Relaxed structures from a DFT study of the etch step (*O)3SiF + CF4(g) → (*O)2SiF2 + *OCF3 (CF4 breaking the Si-O back bond) on amorphous SiO2 with 4.1 OH per nm²

They can include metastable forms, forms that only their symmetry keeps from distorting, and reference structures, such as a clean host or a free molecule. Many lattices were held, and may come from another functional. Learned potentials proposed many of the starting structures, and made any amorphous part.

A slab (1 C, 5 F, 11 H, 59 O and 29 Si atoms), relaxed in r2SCAN+rVV10 with the first 34 atoms held:
105
Lattice="12.0481 0 0 -0.1842 12.0409 0 0 0 27.5" pbc="T T F"
H 6.495 8.504 6
H 1.397 2.37 6.221
H 5.891 4.253 6.189
H 11.44 11.547 6.235
O 0.269 11.591 6.618
O 0.771 2.226 6.933
O 8.161 3.645 7.092
H 10.633 4.226 7.212
Si 6.606 3.958 7.436
Si 6.571 8.685 7.449
Si 0.771 0.764 7.654
O 7.192 10.182 7.743
H 2.94 4.14 7.884
Si 9.444 3.98 8.027
O 5.941 2.668 8.148
O 7.549 7.546 8.092
O 5.076 8.57 8.086
O 2.237 0.405 8.21
O 6.488 5.182 8.481
O 9.145 0.083 8.704
O 11.695 0.874 8.784
O 9.067 5.368 8.81
O 3.884 10.753 8.875
O 9.703 2.679 8.951
Si 7.654 6.183 8.968
Si 7.948 10.878 9
Si 3.326 0.06 9.347
Si 10.2 1.178 9.301
Si 4.285 9.267 9.312
O 8.806 9.659 9.647
O 2.968 8.441 9.835
O 6.863 11.426 10.101
O 5.329 9.28 10.562
O 2.308 11.819 10.685
Si 2.948 4.274 9.353
O 2.983 5.871 9.497
Si 5.343 2.518 9.642
O 4.485 1.147 9.661
O 4.317 3.702 10.005
O 1.714 3.589 10.184
O 7.338 6.439 10.535
Si 2.868 7.024 10.596
O 6.596 2.659 10.662
O 10.27 1.055 10.906
Si 9.262 9.495 11.199
O 1.457 6.793 11.355
O 10.808 9.879 11.407
O 4.171 7.044 11.578
Si 1.279 3.266 11.729
O 9.01 8.003 11.728
Si 7.154 11.514 11.707
O 11.711 3.094 11.789
O 9.029 3.152 11.912
Si 4.992 8.416 11.923
Si 10.375 2.219 12.035
Si 7.533 2.512 11.967
Si 7.68 7.107 11.963
Si 2.042 0.28 12.145
O 7.81 0.941 12.147
O 8.356 10.512 12.071
O 2.014 1.902 12.234
O 0.353 11.774 12.312
O 6.446 8.034 12.494
O 1.698 4.534 12.67
Si 11.646 10.396 12.679
O 5.937 11.219 12.739
Si 1.233 6.091 12.808
O 4.028 9.26 12.901
O 7.965 6.052 13.142
O 0.613 9.216 13.091
O 6.733 3.059 13.267
O 2.785 11.617 13.27
O 11.765 6.175 13.374
O 10.419 1.498 13.482
O 2.085 7.063 13.816
O 10.676 10.872 13.908
Si 3.438 10.309 13.981
F 4.413 2.435 14.255
Si 1.326 8.42 14.33
Si 6.04 11.362 14.378
Si 10.818 0.336 14.512
Si 5.963 2.384 14.501
Si 8.292 6.425 14.709
O 9.733 7.175 14.733
O 6.435 0.88 14.784
Si 11.251 6.655 14.869
O 2.381 9.497 14.919
O 4.626 10.831 14.938
O 7.205 10.433 14.999
O 0.131 0.808 15.235
H 7.135 8.305 15.189
H 8.056 10.84 15.217
O 0.16 7.909 15.328
O 7.155 7.355 15.369
O 9.576 0.167 15.621
O 8.49 5.055 15.553
F 6.26 3.258 15.784
H 7.733 4.503 15.777
O 11.385 5.459 15.942
H 0.457 0.34 16.008
F 9.096 2.279 16.147
H 10.568 4.968 16.106
C 9.272 1.025 16.609
F 8.146 0.64 17.205
F 10.237 1.078 17.541

A slab (1 C, 5 F, 11 H, 59 O and 29 Si atoms), relaxed in r2SCAN+rVV10 with the first 34 atoms held:
105
Lattice="12.0481 0 0 -0.1842 12.0409 0 0 0 27.5" pbc="T T F"
H 6.495 8.504 6
H 1.397 2.37 6.221
H 5.891 4.253 6.189
H 11.44 11.547 6.235
O 0.269 11.591 6.618
O 0.771 2.226 6.933
O 8.161 3.645 7.092
H 10.633 4.226 7.212
Si 6.606 3.958 7.436
Si 6.571 8.685 7.449
Si 0.771 0.764 7.654
O 7.192 10.182 7.743
H 2.94 4.14 7.884
Si 9.444 3.98 8.027
O 5.941 2.668 8.148
O 7.549 7.546 8.092
O 5.076 8.57 8.086
O 2.237 0.405 8.21
O 6.488 5.182 8.481
O 9.145 0.083 8.704
O 11.695 0.874 8.784
O 9.067 5.368 8.81
O 3.884 10.753 8.875
O 9.703 2.679 8.951
Si 7.654 6.183 8.968
Si 7.948 10.878 9
Si 3.326 0.06 9.347
Si 10.2 1.178 9.301
Si 4.285 9.267 9.312
O 8.806 9.659 9.647
O 2.968 8.441 9.835
O 6.863 11.426 10.101
O 5.329 9.28 10.562
O 2.308 11.819 10.685
Si 2.929 4.275 9.351
O 2.96 5.872 9.492
Si 5.329 2.525 9.635
O 4.486 1.147 9.66
O 4.299 3.703 9.996
O 1.697 3.593 10.188
O 7.353 6.469 10.529
O 6.584 2.71 10.65
Si 2.861 7.024 10.593
O 10.244 1.042 10.906
Si 9.294 9.534 11.193
O 1.452 6.799 11.36
O 10.852 9.873 11.375
O 4.166 7.035 11.569
Si 1.272 3.258 11.733
Si 7.161 11.517 11.713
O 11.709 3.063 11.8
O 8.998 8.062 11.765
Si 7.527 2.54 11.941
O 9.035 3.128 11.924
Si 4.986 8.408 11.917
Si 7.693 7.128 11.959
O 8.456 10.622 12.037
Si 2.053 0.284 12.149
Si 10.377 2.182 12.056
O 7.674 0.973 12.183
O 2.033 1.909 12.238
O 0.36 11.793 12.3
O 6.427 7.997 12.512
O 1.678 4.533 12.677
Si 11.661 10.411 12.664
Si 1.22 6.092 12.805
O 6.022 11.044 12.761
O 4.008 9.241 12.895
F 4.843 4.245 12.982
O 0.651 9.234 13.045
F 4.919 2.082 13.127
O 8.024 6.021 13.075
O 6.812 3.26 13.246
O 2.798 11.622 13.273
O 11.749 6.167 13.375
O 10.403 1.458 13.491
C 5.508 3.229 13.543
O 2.056 7.055 13.839
O 10.69 10.843 13.894
Si 3.447 10.311 13.978
Si 1.314 8.448 14.307
Si 6.182 10.934 14.396
Si 10.763 0.292 14.554
Si 8.355 6.118 14.661
F 5.349 3.313 14.867
Si 11.307 6.615 14.902
O 9.736 6.934 14.897
H 7.006 8.824 14.857
O 2.378 9.503 14.917
O 7.171 9.781 14.904
O 4.659 10.778 14.929
O 6.99 0.27 14.981
O 0.12 0.734 15.234
H 7.951 3.952 15.251
O 7.127 7.004 15.301
O 0.115 7.968 15.288
O 8.561 4.688 15.351
O 9.585 0.223 15.659
H 0.445 0.228 15.982
O 11.586 5.446 15.982
Si 8.1 0.625 16.081
F 8.003 2.185 16.305
H 0.437 5.26 16.257
H 7.075 7.01 16.262
F 7.588 11.992 17.462

A slab (1 C, 5 F, 11 H, 59 O and 29 Si atoms), relaxed in r2SCAN+rVV10 with the first 34 atoms held:
105
Lattice="12.0481 0 0 -0.1842 12.0409 0 0 0 27.5" pbc="T T F"
H 6.495 8.504 6
H 1.397 2.37 6.221
H 5.891 4.253 6.189
H 11.44 11.547 6.236
O 0.269 11.59 6.618
O 0.771 2.226 6.933
O 8.161 3.645 7.092
H 10.634 4.226 7.212
Si 6.606 3.958 7.436
Si 6.571 8.685 7.449
Si 0.771 0.764 7.654
O 7.192 10.182 7.744
H 2.94 4.14 7.884
Si 9.444 3.98 8.027
O 5.941 2.668 8.148
O 7.549 7.546 8.092
O 5.076 8.57 8.086
O 2.237 0.405 8.21
O 6.488 5.182 8.481
O 9.145 0.083 8.704
O 11.695 0.874 8.784
O 9.067 5.368 8.81
O 3.884 10.753 8.875
O 9.703 2.679 8.951
Si 7.654 6.183 8.968
Si 7.948 10.878 9
Si 3.326 0.06 9.346
Si 10.2 1.178 9.301
Si 4.285 9.267 9.312
O 8.806 9.659 9.647
O 2.968 8.441 9.835
O 6.863 11.426 10.101
O 5.329 9.28 10.562
O 2.308 11.819 10.685
Si 2.928 4.277 9.349
O 2.958 5.873 9.491
Si 5.327 2.527 9.636
O 4.486 1.148 9.66
O 4.297 3.706 9.995
O 1.698 3.587 10.184
O 7.343 6.464 10.527
Si 2.859 7.024 10.594
O 6.575 2.716 10.657
O 10.249 1.04 10.906
Si 9.292 9.531 11.195
O 1.45 6.796 11.36
O 10.849 9.858 11.397
O 4.164 7.038 11.57
Si 1.275 3.258 11.73
Si 7.163 11.522 11.712
O 11.71 3.069 11.797
O 8.986 8.058 11.76
Si 7.531 2.548 11.938
O 9.039 3.136 11.902
Si 4.981 8.411 11.92
Si 10.377 2.189 12.047
Si 7.682 7.127 11.953
O 8.454 10.622 12.037
Si 2.049 0.275 12.151
O 7.68 0.98 12.178
O 2.021 1.902 12.242
O 0.359 11.777 12.3
O 6.423 7.997 12.516
O 1.683 4.53 12.673
Si 11.654 10.404 12.687
Si 1.228 6.092 12.81
O 6.022 11.058 12.76
F 4.963 4.383 12.925
O 4.016 9.249 12.901
O 8.009 6.015 13.071
O 0.626 9.224 13.098
F 4.878 2.231 13.179
O 6.851 3.271 13.258
O 2.796 11.616 13.274
O 11.755 6.171 13.375
O 10.388 1.486 13.494
C 5.547 3.35 13.543
O 2.073 7.057 13.828
O 10.676 10.867 13.9
Si 3.445 10.312 13.99
Si 1.328 8.43 14.339
Si 6.178 10.95 14.395
Si 10.767 0.31 14.553
Si 8.387 6.166 14.637
O 9.73 7.054 14.813
H 6.977 8.842 14.828
F 5.387 3.512 14.859
Si 11.288 6.63 14.89
O 2.397 9.487 14.93
O 7.164 9.79 14.903
O 4.66 10.796 14.931
O 6.996 0.284 14.975
O 0.161 0.598 15.232
H 8.157 3.986 15.31
O 8.747 4.748 15.331
O 7.122 6.948 15.32
O 0.153 7.914 15.332
O 9.594 0.309 15.668
H 0.31 1.42 15.704
H 10.732 4.861 16.048
O 11.507 5.433 15.956
Si 8.098 0.698 16.058
F 7.994 2.273 16.209
H 7.113 7.006 16.28
F 7.769 0.099 17.47
